Relaxed point defects in ScHf3N4 (Pm-3m)

Each is one defect in a periodic cell, named by the atoms that it adds and removes. Nearby atoms may have rearranged, and its site needn't be the most stable one. Unless it was free, the lattice is the bulk crystal's, which may come from another functional.

P in place of one N atom (Hf27N35PSc9), relaxed in r2SCAN:
72
Lattice="0 -4.5135 -9.0269 -9.0269 0 4.5135 -4.5135 9.0269 0" pbc="T T T"
Hf -4.52 -2.259 -6.77
N -2.255 -2.263 -6.766
N -4.513 0 -6.77
Hf -2.259 -0.013 -6.756
N -6.772 2.263 -6.774
Hf -4.507 2.259 -6.771
Hf -6.77 4.513 -6.77
N -4.531 4.513 -6.743
N -9.048 -2.235 -4.513
N -4.49 -2.227 -4.515
Hf -2.25 -2.247 -4.511
Hf -6.768 -2.115 -4.515
Sc -9.027 0 -4.513
Sc -4.505 0.011 -4.515
N -2.257 0.002 -4.512
N -6.765 0.06 -4.523
Hf -11.286 2.115 -4.512
N -9.006 2.235 -4.514
Hf -2.257 2.243 -4.5
Hf -6.761 2.258 -4.515
N -4.506 2.259 -4.512
P -11.284 4.513 -4.513
Sc -8.898 4.516 -4.512
N -6.728 4.522 -4.509
Sc -4.517 4.515 -4.501
Hf -9.02 -2.26 -2.261
Hf -4.52 -2.257 -2.261
N -9.031 0 -2.259
Hf -6.77 0.015 -2.255
N -4.516 0.003 -2.265
Hf -2.265 -0.004 -2.263
Hf -9.032 2.261 -2.26
N -6.772 2.268 -2.264
Hf -4.513 2.257 -2.257
Hf -6.762 4.518 -2.25
N -6.77 6.77 -2.257
Hf -4.507 6.77 -2.253
N -6.771 -2.23 -2.239
N -11.282 2.23 -2.227
N -2.255 2.245 -2.25
N -9.003 4.515 -2.227
N -4.511 4.511 -2.248
Hf -11.284 4.512 -2.116
N -6.774 0.006 -0.059
N -9.024 -2.253 -0.001
Sc -9.036 0 -0.01
Sc -4.51 -0.001 -0.012
N -2.299 -0.008 -0.004
Sc -0.129 -0.002 -0.001
N -9.027 2.257 0
Hf -6.77 2.27 -0.014
N -4.521 2.254 -0.002
Hf -2.266 2.255 0.001
Sc -9.018 4.513 0.01
N -6.77 4.512 -0.002
Sc -4.522 4.502 0.001
N -2.262 4.454 0.01
N -4.537 6.74 0.002
Hf -11.284 6.77 0
N -9.03 6.767 0.001
Hf -6.777 6.761 -0.003
N -11.28 4.508 0.059
Hf -6.77 0.002 2.116
N -9.051 -0.002 2.227
N -4.496 0 2.229
N -6.772 2.284 2.227
Hf -6.768 4.526 2.242
N -11.283 6.744 2.239
Hf -9.022 2.252 2.26
Hf -11.284 4.499 2.255
N -9.023 4.514 2.259
Hf -9.034 6.774 2.261
